Relaxed structures: Fd-3m YPt2(110) on Fm-3m Cu(110)

2 cells of YPt2(110) on 9 of Cu(110), with [001] along [1-10]; the film is strained by −0.8% and −0.8% in the plane and +0.9% along its normal. The learned potential PET-MAD placed the film on the substrate, for up to three pairs of terminations. DFT then relaxed up to 6 Å on each side of the interface, with the rest of the substrate held and the rest of the film rigid, and the same atoms of each slab alone.

The interface (90 Cu, 40 Pt and 20 Y atoms), relaxed in r2SCAN+rVV10:
150
Lattice="7.5718 0 0 0 10.7081 0 0 0 38.4" pbc="T T F"
Cu 1.266 1.783 6.957
Cu 3.789 1.783 6.957
Cu 6.313 1.783 6.957
Cu 1.266 5.352 6.957
Cu 3.789 5.352 6.957
Cu 6.313 5.352 6.957
Cu 1.266 8.921 6.957
Cu 3.789 8.921 6.957
Cu 6.313 8.921 6.957
Cu 0.004 3.568 8.092
Cu 2.528 3.568 8.092
Cu 5.052 3.568 8.092
Cu 0.004 7.137 8.092
Cu 2.528 7.137 8.092
Cu 5.052 7.137 8.092
Cu 0.004 10.706 8.092
Cu 2.528 10.706 8.092
Cu 5.052 10.706 8.092
Cu 1.267 1.785 9.389
Cu 3.791 1.785 9.389
Cu 6.315 1.785 9.389
Cu 1.267 5.354 9.389
Cu 3.791 5.354 9.389
Cu 6.315 5.354 9.389
Cu 1.267 8.924 9.389
Cu 3.791 8.924 9.389
Cu 6.315 8.924 9.389
Cu 0.001 0 10.624
Cu 2.525 0 10.624
Cu 5.049 0 10.624
Cu 0.001 3.569 10.624
Cu 2.525 3.569 10.624
Cu 5.049 3.569 10.624
Cu 0.001 7.139 10.624
Cu 2.525 7.139 10.624
Cu 5.049 7.139 10.624
Cu 1.262 1.785 11.862
Cu 3.786 1.785 11.862
Cu 6.31 1.785 11.862
Cu 1.262 5.354 11.862
Cu 3.786 5.354 11.862
Cu 6.31 5.354 11.862
Cu 1.262 8.924 11.862
Cu 3.786 8.924 11.862
Cu 6.31 8.924 11.862
Cu -0.001 -0.001 13.107
Cu 2.522 -0.001 13.112
Cu 5.049 -0.001 13.111
Cu 2.525 3.594 13.135
Cu 5.049 3.597 13.141
Cu 7.566 3.592 13.121
Cu 0.005 7.116 13.121
Cu 2.522 7.111 13.143
Cu 5.045 7.114 13.134
Cu 1.257 1.823 14.347
Cu 3.8 1.817 14.346
Cu 6.314 8.883 14.348
Cu 6.304 1.817 14.38
Cu 1.262 5.344 14.424
Cu 3.784 5.353 14.438
Cu 6.309 5.364 14.422
Cu 1.266 8.891 14.38
Cu 3.77 8.889 14.352
Cu 2.512 0.041 15.563
Cu 7.569 3.597 15.644
Cu 0.001 7.111 15.644
Cu 5.06 10.665 15.56
Cu 7.57 10.707 15.551
Cu 2.54 3.579 15.681
Cu 5.071 3.631 15.715
Cu 2.501 7.078 15.719
Cu 5.029 7.126 15.674
Cu 3.911 1.75 16.776
Cu 1.23 1.78 16.822
Cu 6.337 8.927 16.831
Cu 3.664 8.96 16.793
Cu 6.294 1.738 16.852
Cu 1.281 8.973 16.851
Cu 1.26 5.282 17.016
Cu 6.308 5.422 17.018
Cu 3.781 5.345 17.062
Cu 0.007 0.002 18.036
Cu 2.61 0.232 18.048
Cu 4.966 10.5 18.036
Cu 7.481 3.399 18.139
Cu 0.102 7.308 18.132
Cu 4.881 7.522 18.128
Cu 2.691 3.135 18.154
Cu 5.043 3.654 18.311
Cu 2.53 7.045 18.307
Pt 6.057 1.533 19.444
Pt 1.535 9.172 19.44
Pt 1.497 4.715 19.529
Pt 6.104 5.994 19.536
Y 6.361 9.31 20.313
Y 1.205 1.355 20.367
Pt 3.799 10.699 20.431
Pt 3.808 2.72 20.559
Pt 3.775 7.964 20.55
Pt 3.804 5.343 20.943
Y 6.658 3.866 20.99
Y 0.939 6.835 20.993
Pt 5.551 1.274 22.107
Pt 1.917 3.888 22.1
Pt 5.677 6.815 22.102
Pt 2.049 9.422 22.109
Y 2.78 1.298 23.372
Y 4.827 9.4 23.356
Pt 0.014 10.702 23.397
Pt 7.549 2.648 23.491
Y 4.685 3.982 23.51
Pt 0.01 5.347 23.474
Y 2.916 6.716 23.512
Pt 0.054 8.046 23.495
Pt 5.693 1.333 24.801
Pt 1.906 4.013 24.801
Pt 5.693 6.687 24.801
Pt 1.906 9.367 24.801
Y 0.97 1.331 26.163
Pt 3.797 2.671 26.159
Y 6.626 4.011 26.161
Pt 3.8 5.348 26.162
Y 0.97 6.685 26.163
Pt 3.797 8.025 26.159
Y 6.626 9.365 26.161
Pt 3.8 10.702 26.162
Pt 5.683 1.337 27.531
Pt 1.917 4.012 27.535
Pt 5.683 6.691 27.531
Pt 1.917 9.366 27.535
Y 2.849 1.33 28.738
Y 4.748 4.006 28.74
Y 2.849 6.684 28.738
Y 4.748 9.361 28.74
Pt 0.023 2.659 28.826
Pt 0.001 5.336 28.824
Pt 0.023 8.013 28.826
Pt 0.001 10.69 28.824
Pt 5.969 1.335 30.511
Pt 1.614 4.015 30.523
Pt 5.969 6.689 30.511
Pt 1.614 9.369 30.523
Pt 3.793 2.672 31.14
Pt 3.796 5.35 31.14
Pt 3.793 8.026 31.14
Pt 3.796 10.704 31.14
Y 1.103 1.336 31.485
Y 6.485 4.011 31.486
Y 1.103 6.69 31.485
Y 6.485 9.365 31.486

The strained slab of Fd-3m YPt2(110) alone (40 Pt and 20 Y atoms), relaxed in r2SCAN+rVV10:
60
Lattice="7.5718 0 0 0 10.7081 0 0 0 25.6" pbc="T T F"
Pt 6.061 1.325 6.83
Pt 1.545 4.002 6.83
Pt 6.061 6.679 6.83
Pt 1.545 9.356 6.83
Y 1.092 1.324 7.869
Y 6.514 4.001 7.867
Y 1.092 6.678 7.869
Y 6.514 9.355 7.867
Pt 3.799 2.663 8.041
Pt 3.808 5.34 8.042
Pt 3.799 8.017 8.041
Pt 3.808 10.695 8.042
Pt 5.633 1.333 9.414
Pt 1.974 4.008 9.414
Pt 5.633 6.687 9.414
Pt 1.974 9.363 9.414
Y 2.837 1.329 10.734
Pt 0.023 2.663 10.709
Y 4.771 4.006 10.732
Pt 0.012 5.339 10.706
Y 2.837 6.683 10.734
Pt 0.023 8.017 10.709
Y 4.771 9.36 10.732
Pt 0.012 10.694 10.706
Pt 5.698 1.33 12.077
Pt 1.91 4.01 12.077
Pt 5.698 6.684 12.077
Pt 1.91 9.364 12.077
Y 0.975 1.328 13.439
Pt 3.802 2.668 13.435
Y 6.63 4.008 13.437
Pt 3.805 5.345 13.438
Y 0.975 6.682 13.439
Pt 3.802 8.022 13.435
Y 6.63 9.362 13.437
Pt 3.805 10.699 13.438
Pt 5.688 1.334 14.807
Pt 1.921 4.009 14.811
Pt 5.688 6.688 14.807
Pt 1.921 9.363 14.811
Y 2.853 1.327 16.014
Y 4.752 4.004 16.016
Y 2.853 6.681 16.014
Y 4.752 9.358 16.016
Pt 0.028 2.656 16.102
Pt 0.006 5.333 16.1
Pt 0.028 8.01 16.102
Pt 0.006 10.687 16.1
Pt 5.974 1.332 17.787
Pt 1.619 4.012 17.799
Pt 5.974 6.686 17.787
Pt 1.619 9.366 17.799
Pt 3.798 2.669 18.416
Pt 3.801 5.347 18.416
Pt 3.798 8.024 18.416
Pt 3.801 10.701 18.416
Y 1.107 1.333 18.761
Y 6.489 4.008 18.762
Y 1.107 6.688 18.761
Y 6.489 9.362 18.762

The interface (90 Cu, 40 Pt and 20 Y atoms), relaxed in r2SCAN+rVV10:
150
Lattice="7.5718 0 0 0 10.7081 0 0 0 38.4" pbc="T T F"
Cu 1.266 1.783 6.517
Cu 3.789 1.783 6.517
Cu 6.313 1.783 6.517
Cu 1.266 5.352 6.517
Cu 3.789 5.352 6.517
Cu 6.313 5.352 6.517
Cu 1.266 8.921 6.517
Cu 3.789 8.921 6.517
Cu 6.313 8.921 6.517
Cu 0.004 3.568 7.652
Cu 2.528 3.568 7.652
Cu 5.052 3.568 7.652
Cu 0.004 7.137 7.652
Cu 2.528 7.137 7.652
Cu 5.052 7.137 7.652
Cu 0.004 10.706 7.652
Cu 2.528 10.706 7.652
Cu 5.052 10.706 7.652
Cu 1.267 1.785 8.949
Cu 3.791 1.785 8.949
Cu 6.315 1.785 8.949
Cu 1.267 5.354 8.949
Cu 3.791 5.354 8.949
Cu 6.315 5.354 8.949
Cu 1.267 8.924 8.949
Cu 3.791 8.924 8.949
Cu 6.315 8.924 8.949
Cu 0.001 0 10.184
Cu 2.525 0 10.184
Cu 5.049 0 10.184
Cu 0.001 3.569 10.184
Cu 2.525 3.569 10.184
Cu 5.049 3.569 10.184
Cu 0.001 7.139 10.184
Cu 2.525 7.139 10.184
Cu 5.049 7.139 10.184
Cu 1.262 1.785 11.423
Cu 3.786 1.785 11.423
Cu 6.31 1.785 11.423
Cu 1.262 5.354 11.423
Cu 3.786 5.354 11.423
Cu 6.31 5.354 11.423
Cu 1.262 8.924 11.423
Cu 3.786 8.924 11.423
Cu 6.31 8.924 11.423
Cu 2.514 3.608 12.681
Cu 5.053 3.601 12.663
Cu 7.569 3.616 12.703
Cu 0 7.138 12.718
Cu 2.513 7.139 12.694
Cu 5.055 7.139 12.678
Cu 2.514 10.669 12.681
Cu 5.053 10.676 12.663
Cu 7.569 10.66 12.703
Cu 1.247 1.784 13.852
Cu 3.777 1.784 13.855
Cu 6.316 1.784 13.881
Cu 3.783 5.408 13.93
Cu 3.783 8.869 13.93
Cu 1.253 5.419 14.019
Cu 6.319 5.42 13.998
Cu 1.253 8.857 14.019
Cu 6.319 8.857 13.998
Cu 2.508 3.612 15.147
Cu 5.051 3.614 15.103
Cu 2.508 10.663 15.147
Cu 5.052 10.661 15.103
Cu 7.558 3.657 15.204
Cu 7.558 10.618 15.206
Cu 2.494 7.138 15.304
Cu 5.075 7.139 15.251
Cu 0.004 7.139 15.441
Cu 1.201 1.784 16.2
Cu 3.812 1.784 16.248
Cu 6.328 1.783 16.273
Cu 3.77 5.332 16.391
Cu 3.769 8.943 16.392
Cu 1.248 5.299 16.723
Cu 6.317 5.331 16.668
Cu 6.318 8.944 16.67
Cu 1.248 8.976 16.727
Cu 5.1 0.208 17.541
Cu 5.101 3.358 17.54
Cu 2.445 0.392 17.608
Cu 2.444 3.174 17.61
Cu 0.012 0.26 17.715
Cu 0.012 3.312 17.71
Cu 2.461 7.136 17.85
Cu 4.991 7.137 17.753
Cu 7.492 7.134 18.097
Pt 3.675 4.919 18.838
Pt 3.673 9.352 18.839
Pt 1.375 0.44 19.949
Y 4.099 1.781 19.851
Pt 1.362 3.116 19.948
Y 6.276 4.597 19.902
Y 6.276 9.669 19.899
Pt 1.335 5.814 19.959
Pt 1.334 8.45 19.958
Y 4.081 7.132 20.414
Pt 7.008 1.77 21.179
Pt 6.99 7.134 21.275
Pt 3.124 4.462 21.438
Pt 3.126 9.794 21.442
Pt 5.14 0.427 22.604
Pt 5.123 3.096 22.598
Y 2.357 1.768 22.703
Y 0.356 4.383 22.714
Y 0.357 9.861 22.714
Pt 5.144 5.753 22.757
Y 2.153 7.122 22.85
Pt 5.125 8.479 22.768
Pt 6.988 1.775 24.039
Pt 3.27 4.405 24.079
Pt 7.007 7.125 24.072
Pt 3.268 9.852 24.081
Pt 1.343 0.433 25.422
Y 4.171 1.773 25.424
Pt 1.346 3.11 25.424
Y 6.088 4.447 25.425
Pt 1.343 5.787 25.422
Y 4.171 7.127 25.424
Pt 1.346 8.464 25.424
Y 6.088 9.801 25.425
Pt 3.274 4.453 26.706
Pt 3.274 9.807 26.706
Pt 7.083 1.774 26.854
Pt 7.083 7.128 26.854
Pt 5.144 0.429 28.088
Y 2.289 1.77 28.065
Pt 5.131 3.102 28.085
Y 0.349 4.447 28.092
Pt 5.144 5.783 28.088
Y 2.289 7.124 28.065
Pt 5.131 8.456 28.085
Y 0.349 9.801 28.092
Pt 3.204 4.451 29.355
Pt 3.204 9.805 29.355
Pt 6.671 1.775 29.841
Pt 6.671 7.129 29.841
Pt 1.268 0.446 30.561
Pt 1.27 3.099 30.559
Pt 1.268 5.8 30.561
Pt 1.27 8.453 30.559
Y 6.156 4.447 30.93
Y 6.156 9.801 30.93
Y 3.964 1.77 30.972
Y 3.964 7.124 30.972
Pt 3.584 4.446 31.933
Pt 3.584 9.8 31.933

The strained slab of Fd-3m YPt2(110) alone (40 Pt and 20 Y atoms), relaxed in r2SCAN+rVV10:
60
Lattice="7.5718 0 0 0 10.7081 0 0 0 26.88" pbc="T T F"
Pt 3.534 4.444 6.929
Pt 3.534 9.796 6.929
Y 3.943 1.766 7.943
Y 3.945 7.12 7.946
Y 6.097 4.444 8.014
Y 6.096 9.797 8.016
Pt 1.24 0.44 8.321
Pt 1.24 3.093 8.321
Pt 1.243 5.794 8.321
Pt 1.242 8.447 8.322
Pt 6.643 1.766 9.01
Pt 6.647 7.12 9.012
Pt 3.196 4.44 9.497
Pt 3.196 9.799 9.497
Pt 5.131 0.438 10.787
Y 2.297 1.767 10.829
Pt 5.141 3.108 10.786
Y 0.356 4.444 10.815
Pt 5.13 5.793 10.784
Y 2.297 7.121 10.829
Pt 5.14 8.462 10.783
Y 0.356 9.799 10.815
Pt 7.071 1.766 12.059
Pt 3.255 4.442 12.133
Pt 7.069 7.12 12.059
Pt 3.255 9.796 12.133
Pt 1.352 0.426 13.482
Y 4.181 1.766 13.484
Pt 1.355 3.103 13.484
Y 6.097 4.44 13.485
Pt 1.352 5.78 13.482
Y 4.181 7.12 13.484
Pt 1.355 8.457 13.484
Y 6.097 9.794 13.485
Pt 3.283 4.446 14.766
Pt 3.283 9.8 14.766
Pt 7.092 1.766 14.914
Pt 7.092 7.12 14.914
Pt 5.153 0.422 16.148
Y 2.298 1.763 16.125
Pt 5.14 3.095 16.145
Pt 5.153 5.776 16.148
Y 2.298 7.117 16.125
Pt 5.14 8.449 16.145
Y 0.358 4.44 16.152
Y 0.358 9.794 16.152
Pt 3.213 4.444 17.415
Pt 3.213 9.798 17.415
Pt 6.68 1.768 17.901
Pt 6.68 7.122 17.901
Pt 1.276 0.439 18.621
Pt 1.28 3.091 18.619
Pt 1.276 5.793 18.621
Pt 1.28 8.445 18.619
Y 3.973 1.763 19.032
Y 6.165 4.44 18.99
Y 3.973 7.117 19.032
Y 6.165 9.794 18.99
Pt 3.593 4.439 19.992
Pt 3.593 9.793 19.992

The interface (90 Cu, 40 Pt and 20 Y atoms), relaxed in r2SCAN+rVV10:
150
Lattice="7.5718 0 0 0 10.7081 0 0 0 38.4" pbc="T T F"
Cu 1.266 1.783 6.703
Cu 3.789 1.783 6.703
Cu 6.313 1.783 6.703
Cu 1.266 5.352 6.703
Cu 3.789 5.352 6.703
Cu 6.313 5.352 6.703
Cu 1.266 8.921 6.703
Cu 3.789 8.921 6.703
Cu 6.313 8.921 6.703
Cu 0.004 3.568 7.838
Cu 2.528 3.568 7.838
Cu 5.052 3.568 7.838
Cu 0.004 7.137 7.838
Cu 2.528 7.137 7.838
Cu 5.052 7.137 7.838
Cu 0.004 10.706 7.838
Cu 2.528 10.706 7.838
Cu 5.052 10.706 7.838
Cu 1.267 1.785 9.136
Cu 3.791 1.785 9.136
Cu 6.315 1.785 9.136
Cu 1.267 5.354 9.136
Cu 3.791 5.354 9.136
Cu 6.315 5.354 9.136
Cu 1.267 8.924 9.136
Cu 3.791 8.924 9.136
Cu 6.315 8.924 9.136
Cu 0.001 0 10.37
Cu 2.525 0 10.37
Cu 5.049 0 10.37
Cu 0.001 3.569 10.37
Cu 2.525 3.569 10.37
Cu 5.049 3.569 10.37
Cu 0.001 7.139 10.37
Cu 2.525 7.139 10.37
Cu 5.049 7.139 10.37
Cu 1.262 1.785 11.609
Cu 3.786 1.785 11.609
Cu 6.31 1.785 11.609
Cu 1.262 5.354 11.609
Cu 3.786 5.354 11.609
Cu 6.31 5.354 11.609
Cu 1.262 8.924 11.609
Cu 3.786 8.924 11.609
Cu 6.31 8.924 11.609
Cu 5.048 -0.001 12.841
Cu 5.047 3.566 12.839
Cu 5.045 7.139 12.85
Cu 0.005 0.001 12.902
Cu 2.516 0.004 12.876
Cu 0.005 3.565 12.903
Cu 2.516 3.563 12.878
Cu 0.001 7.138 12.861
Cu 2.518 7.137 12.892
Cu 3.781 1.781 14.107
Cu 6.328 1.782 14.136
Cu 3.774 5.345 14.119
Cu 6.311 5.347 14.108
Cu 3.773 8.927 14.118
Cu 6.313 8.927 14.118
Cu 1.243 1.783 14.181
Cu 1.263 5.34 14.15
Cu 1.262 8.931 14.151
Cu 5.053 0.006 15.282
Cu 5.052 3.554 15.28
Cu 0.014 7.135 15.323
Cu 5.022 7.14 15.304
Cu 2.514 0.012 15.373
Cu 2.515 3.544 15.379
Cu 2.527 7.135 15.426
Cu 0.001 3.581 15.494
Cu 0.001 10.688 15.487
Cu 3.748 1.774 16.641
Cu 6.297 5.412 16.595
Cu 6.312 8.862 16.63
Cu 6.378 1.781 16.684
Cu 1.309 5.338 16.689
Cu 3.783 5.33 16.653
Cu 1.297 8.91 16.689
Cu 3.793 8.943 16.652
Cu 1.194 1.775 16.775
Cu 5.096 0.04 17.639
Cu 5.091 3.527 17.635
Cu 0.128 7.113 17.74
Cu 5.046 7.132 17.743
Cu 2.487 3.54 17.819
Cu 2.469 10.7 17.808
Cu 2.708 7.141 18.007
Cu 7.433 10.349 18.198
Cu 7.38 4.136 18.304
Pt 1.343 8.622 19.556
Y 6.182 1.845 19.737
Pt 1.313 5.836 19.687
Y 4.115 4.724 19.831
Y 4.109 9.726 19.878
Pt 1.448 0.578 20.027
Pt 1.442 3.177 20.073
Y 6.323 7.232 20.059
Pt 3.506 1.866 20.945
Pt 6.943 4.531 20.969
Pt 3.194 7.237 21.001
Pt 7.001 9.874 20.968
Pt 5.117 5.882 22.44
Pt 5.129 8.561 22.447
Pt 5.211 0.523 22.468
Pt 5.183 3.209 22.496
Y 2.325 4.49 22.514
Y 2.3 9.946 22.509
Y 0.358 1.871 22.554
Y 0.536 7.209 22.553
Pt 3.277 1.845 23.759
Pt 7.061 4.594 23.76
Pt 3.282 7.221 23.795
Pt 7.062 9.847 23.766
Pt 1.378 0.521 25.135
Y 6.12 1.859 25.136
Pt 1.375 3.198 25.133
Y 4.204 4.539 25.134
Pt 1.378 5.876 25.135
Y 6.12 7.213 25.136
Pt 1.375 8.553 25.133
Y 4.204 9.893 25.134
Pt 3.27 1.863 26.495
Pt 7.057 4.537 26.496
Pt 3.27 7.218 26.495
Pt 7.057 9.892 26.496
Pt 5.164 0.526 27.843
Pt 5.162 3.204 27.843
Pt 5.164 5.88 27.843
Pt 5.162 8.558 27.843
Y 0.403 1.861 27.851
Y 2.35 4.537 27.854
Y 0.403 7.215 27.851
Y 2.35 9.891 27.854
Pt 3.238 1.862 29.138
Pt 7.087 4.537 29.142
Pt 3.238 7.216 29.138
Pt 7.087 9.891 29.142
Pt 1.38 0.521 30.488
Pt 1.375 3.197 30.49
Pt 1.38 5.875 30.488
Pt 1.375 8.551 30.49
Y 6.25 1.858 30.792
Y 4.073 4.535 30.793
Y 6.25 7.212 30.792
Y 4.073 9.889 30.793
Pt 3.609 1.859 31.735
Pt 6.71 4.539 31.739
Pt 3.609 7.212 31.735
Pt 6.71 9.893 31.739

The strained slab of Fd-3m YPt2(110) alone (40 Pt and 20 Y atoms), relaxed in r2SCAN+rVV10:
60
Lattice="7.5718 0 0 0 10.7081 0 0 0 25.6" pbc="T T F"
Y 6.256 1.843 6.882
Y 4.058 4.52 6.88
Y 6.256 7.197 6.882
Y 4.058 9.874 6.881
Pt 1.397 0.491 7.121
Pt 1.346 3.167 7.121
Pt 1.396 5.845 7.121
Pt 1.346 8.522 7.121
Pt 3.515 1.871 7.861
Pt 6.798 4.547 7.86
Pt 3.515 7.225 7.862
Pt 6.799 9.902 7.861
Pt 4.99 0.301 9.491
Pt 5.326 2.978 9.492
Pt 4.99 5.655 9.491
Pt 5.326 8.332 9.492
Y 0.454 1.78 9.575
Y 2.289 4.457 9.574
Y 0.454 7.134 9.575
Y 2.289 9.811 9.574
Pt 3.255 1.865 10.776
Pt 7.061 4.543 10.777
Pt 3.255 7.219 10.776
Pt 7.06 9.897 10.777
Pt 1.374 0.51 12.166
Y 6.115 1.847 12.167
Pt 1.371 3.187 12.164
Y 4.199 4.527 12.165
Pt 1.374 5.864 12.166
Y 6.115 7.201 12.167
Pt 1.371 8.541 12.164
Y 4.199 9.881 12.165
Pt 3.265 1.852 13.527
Pt 7.053 4.526 13.527
Pt 3.265 7.206 13.527
Pt 7.053 9.88 13.527
Pt 5.16 0.514 14.875
Y 0.399 1.849 14.883
Pt 5.158 3.192 14.874
Y 2.346 4.525 14.885
Pt 5.16 5.868 14.875
Y 0.399 7.204 14.883
Pt 5.158 8.546 14.874
Y 2.346 9.88 14.885
Pt 3.233 1.85 16.169
Pt 7.083 4.525 16.173
Pt 3.233 7.204 16.169
Pt 7.083 9.879 16.173
Pt 1.375 0.509 17.519
Pt 1.371 3.185 17.522
Pt 1.375 5.863 17.519
Pt 1.371 8.54 17.522
Y 6.246 1.846 17.823
Y 4.069 4.523 17.825
Y 6.246 7.2 17.823
Y 4.069 9.877 17.825
Pt 3.605 1.847 18.767
Pt 6.706 4.527 18.77
Pt 3.605 7.201 18.767
Pt 6.706 9.881 18.77
